Relaxed structures: Ag3TaSSe3

In Ag3TaSSe3, every Ag atom was replaced by Li, Cu or Au. Each began in the structure of Ag3TaSSe3, and the atoms and the lattice relaxed within its symmetry.

Au3TaSSe3 (R3m), relaxed in r2SCAN:
{"group": "R3m", "cell": {"a": 8.45, "c": 10.684}, "sites": [["Au", "9b", 0.0009, 0.5005, 0.6653], ["S", "3a", 0, 0, 0.95], ["Se", "9b", 0.0091, 0.5046, 0.9107], ["Ta", "3a", 0, 0, 0.169]]}

Au3TaSSe3 (R3m), held on the lattice of Ag3TaSSe3, relaxed in r2SCAN:
{"group": "R3m", "cell": {"a": 8.639, "c": 10.999}, "sites": [["Au", "9b", 0.0008, 0.5004, 0.6652], ["S", "3a", 0, 0, 0.9567], ["Se", "9b", 0.018, 0.509, 0.9085], ["Ta", "3a", 0, 0, 0.169]]}

Au3TaSSe3 (R3m), held on the lattice of Ag3TaSSe3, relaxed in PBEsol:
{"group": "R3m", "cell": {"a": 8.475, "c": 10.759}, "sites": [["Au", "9b", 0.002, 0.501, 0.6659], ["S", "3a", 0, 0, 0.9511], ["Se", "9b", 0.012, 0.506, 0.9099], ["Ta", "3a", 0, 0, 0.1684]]}
